Relaxed point defects in BaAl2B2O7 (R32)

Each is one defect in a periodic cell, named by the atoms that it adds and removes. Nearby atoms may have rearranged, and its site needn't be the most stable one. Unless it was free, the lattice is the bulk crystal's, which may come from another functional.

One O vacancy (Al8B8Ba4O27, charge +2), loosely relaxed in r2SCAN:
47
Lattice="-5.0225 -2.8997 8.173 0 5.7995 8.173 -5.0225 2.8997 -8.173" pbc="T T T"
Al -2.962 1.095 -2.613
Al -7.393 1.32 -2.44
Al -5.07 5.731 -2.432
O -4.185 1.867 -1.726
B -5.144 2.883 -1.686
O -4.747 4.177 -1.616
O -6.462 2.514 -1.537
Ba -4.993 8.613 0.113
Ba -5.032 -0.001 0.213
Ba -2.608 4.463 0.157
Ba -7.435 4.442 0.284
O -8.828 1.959 1.533
O -3.78 2.044 1.541
O -1.447 2.401 1.46
O -6.198 6.48 1.542
O -7.36 0.125 1.609
O -2.3 0.206 1.642
B -2.507 1.55 1.629
B -7.565 1.474 1.724
O -4.946 4.493 1.668
B -5.007 5.848 1.736
O -3.862 6.581 1.709
O -6.504 2.317 1.789
Al -5.004 2.922 2.443
O -7.401 -1.309 4.107
O -0.075 2.782 4.058
O -4.823 2.916 4.11
O -7.241 7.232 4.081
Al -5.048 2.984 5.757
O -4.107 -1.072 6.186
B -4.523 0.113 6.222
B -7.588 4.278 6.436
O -4.894 1.282 6.46
O -6.602 3.326 6.46
O -1.552 3.349 6.537
O -8.901 3.908 6.512
B -2.536 4.273 6.495
O -2.229 5.635 6.474
O -3.861 3.925 6.636
O -7.233 5.604 6.554
O -6.22 3.434 9.831
O -4.737 1.598 9.877
O -3.9 3.806 9.916
B -4.95 2.936 9.958
Al -5.039 0.003 10.557
Al -7.462 4.391 10.593
Al -2.424 4.447 10.595

One O vacancy (Al8B8Ba4O27), relaxed in r2SCAN:
47
Lattice="-5.0225 -2.8997 8.173 0 5.7995 8.173 -5.0225 2.8997 -8.173" pbc="T T T"
Al -7.518 1.403 -2.409
Al -2.48 1.492 -2.409
Al -5.072 5.806 -2.407
B -5.024 2.9 -1.672
O -3.953 2.049 -1.597
O -6.296 2.396 -1.596
O -4.822 4.252 -1.595
Ba -4.997 0.001 0.003
Ba -0.007 0 -0.001
Ba -2.525 4.376 0.002
O -2.229 0.087 1.649
O -3.99 6.725 1.649
O -7.217 0.176 1.676
O -8.86 1.879 1.657
O -1.58 2.364 1.681
O -6.285 6.154 1.683
B -2.567 1.414 1.813
B -7.542 1.508 1.814
B -4.97 5.77 1.814
O -3.884 1.777 1.9
O -6.57 2.467 1.905
O -4.628 4.446 1.901
Al -5.026 2.897 2.732
O -7.521 -1.425 4.083
O -0.033 2.904 4.084
O -7.527 7.227 4.082
Al -5.021 2.899 5.436
O -4.624 1.349 6.267
O -6.562 3.33 6.267
O -3.876 4.019 6.261
B -4.969 0.027 6.355
B -7.538 4.287 6.353
B -2.561 4.386 6.354
O -3.988 -0.929 6.517
O -6.285 -0.355 6.488
O -1.569 3.44 6.492
O -8.855 3.914 6.517
O -7.212 5.618 6.483
O -2.226 5.714 6.516
Ba -2.526 1.434 8.176
O -4.826 1.545 9.76
B -5.024 2.899 9.836
O -6.296 3.402 9.763
O -3.953 3.75 9.757
Al -5.078 -0.007 10.574
Al -2.484 4.308 10.571
Al -7.518 4.394 10.573

One O vacancy (Al8B8Ba4O27, charge +1, atomic moments summing to 0.3 μB), relaxed in r2SCAN:
47
Lattice="-5.0225 -2.8997 8.173 0 5.7995 8.173 -5.0225 2.8997 -8.173" pbc="T T T"
Al -7.491 1.374 -2.41
Al -2.47 1.528 -2.409
Al -5.112 5.8 -2.406
B -5.024 2.902 -1.634
O -3.905 2.115 -1.547
O -6.266 2.326 -1.549
O -4.9 4.264 -1.544
O -2.229 0.059 1.653
O -7.21 0.22 1.686
O -8.882 1.898 1.658
O -1.62 2.351 1.692
O -6.254 6.123 1.696
O -3.964 6.735 1.653
B -2.562 1.372 1.842
B -7.58 1.527 1.842
B -4.937 5.793 1.844
O -3.9 1.711 1.986
O -6.614 2.513 1.987
O -4.564 4.463 1.987
Al -5.025 2.896 2.564
O -7.511 -1.397 4.083
O -0.061 2.899 4.085
O -7.513 7.201 4.082
Al -5.021 2.898 5.606
O -4.558 1.329 6.181
O -6.611 3.282 6.185
O -3.894 4.085 6.178
B -4.934 0.001 6.325
B -7.576 4.271 6.325
B -2.557 4.428 6.327
O -3.963 -0.944 6.512
O -6.253 -0.326 6.475
O -1.611 3.455 6.483
O -8.878 3.9 6.511
O -7.201 5.576 6.473
O -2.231 5.743 6.515
Ba -2.532 1.431 8.166
Ba -7.548 1.481 8.172
Ba -4.994 5.799 8.167
Ba -0.007 5.799 8.166
O -4.902 1.535 9.715
O -6.266 3.473 9.717
O -3.906 3.686 9.71
B -5.025 2.898 9.8
Al -5.115 0 10.577
Al -2.472 4.273 10.574
Al -7.493 4.423 10.574

One O vacancy (Al8B8Ba4O27, charge -2), loosely relaxed in r2SCAN:
47
Lattice="-5.0225 -2.8997 8.173 0 5.7995 8.173 -5.0225 2.8997 -8.173" pbc="T T T"
Al -2.114 1.566 -2.464
Al -7.478 1.479 -2.436
Al -4.954 5.879 -2.353
O -6.098 2.415 -1.756
B -4.819 2.955 -1.736
O -3.701 2.167 -1.615
O -4.674 4.315 -1.62
Ba -4.873 0.082 -0.158
O -7.198 0.117 1.631
O -6.542 2.408 1.555
O -6.399 6.11 1.577
O -2.239 0.102 1.659
B -7.521 1.447 1.708
O -8.834 1.839 1.745
O -3.851 1.83 1.669
O -4.655 4.493 1.666
B -5.053 5.805 1.678
O -4.129 6.815 1.663
B -2.547 1.43 1.877
O -1.603 2.359 2.165
Al -5.05 2.929 2.364
O -5.121 2.894 4.047
O -7.49 7.226 4.046
O -2.67 7.201 4.082
O -9.776 3.016 4.156
Al -5.14 2.781 5.733
O -1.524 3.409 6.428
B -2.556 4.314 6.392
B -5.281 -0.266 6.548
O -5.075 1.217 6.49
O -6.606 3.406 6.493
O -3.846 3.792 6.473
B -7.531 4.406 6.46
O -7.108 5.708 6.47
O -2.335 5.661 6.489
O -3.876 -0.847 6.574
O -8.864 4.118 6.566
Ba -2.734 1.323 7.954
Ba -5.069 -2.737 8.12
Ba -7.313 1.234 8.133
O -4.081 3.84 9.813
O -4.767 1.562 9.851
B -5.085 2.904 9.904
O -6.396 3.279 9.851
Al -2.528 4.303 10.534
Al -7.602 4.356 10.577
Al -4.997 0.006 10.672

One O vacancy (Al8B8Ba4O27, charge -1, atomic moments summing to 0.4 μB), loosely relaxed in r2SCAN:
47
Lattice="-5.0225 -2.8997 8.173 0 5.7995 8.173 -5.0225 2.8997 -8.173" pbc="T T T"
O -2.535 1.462 -4.075
Al -7.504 1.461 -2.43
Al -2.177 1.558 -2.408
Al -4.97 5.866 -2.369
O -6.142 2.401 -1.731
B -4.868 2.946 -1.734
O -3.74 2.169 -1.624
O -4.729 4.304 -1.61
Ba -4.91 0.069 -0.128
O -7.19 0.128 1.632
O -2.248 0.101 1.649
O -6.527 2.417 1.571
O -6.377 6.142 1.583
B -7.509 1.459 1.698
O -8.825 1.854 1.687
O -3.827 1.862 1.664
O -4.657 4.5 1.692
B -5.04 5.817 1.717
O -4.1 6.814 1.717
B -2.53 1.436 1.832
O -1.539 2.354 1.993
Al -5.038 2.927 2.39
O -5.103 2.872 4.071
O -9.804 3.003 4.139
O -7.503 7.225 4.055
Al -5.135 2.779 5.755
B -5.261 -0.25 6.369
O -1.522 3.424 6.43
B -2.56 4.318 6.395
O -3.958 -0.887 6.533
O -5.098 1.186 6.496
O -6.593 3.406 6.529
O -3.842 3.788 6.5
B -7.541 4.386 6.484
O -7.156 5.698 6.5
O -2.327 5.666 6.483
O -8.868 4.063 6.596
Ba -2.64 1.376 7.984
Ba -5.056 -2.806 8.162
Ba -7.415 1.299 8.16
O -4.755 1.554 9.801
O -6.382 3.275 9.849
O -4.07 3.831 9.815
B -5.071 2.896 9.89
Al -2.53 4.31 10.545
Al -4.973 0.013 10.65
Al -7.56 4.372 10.594
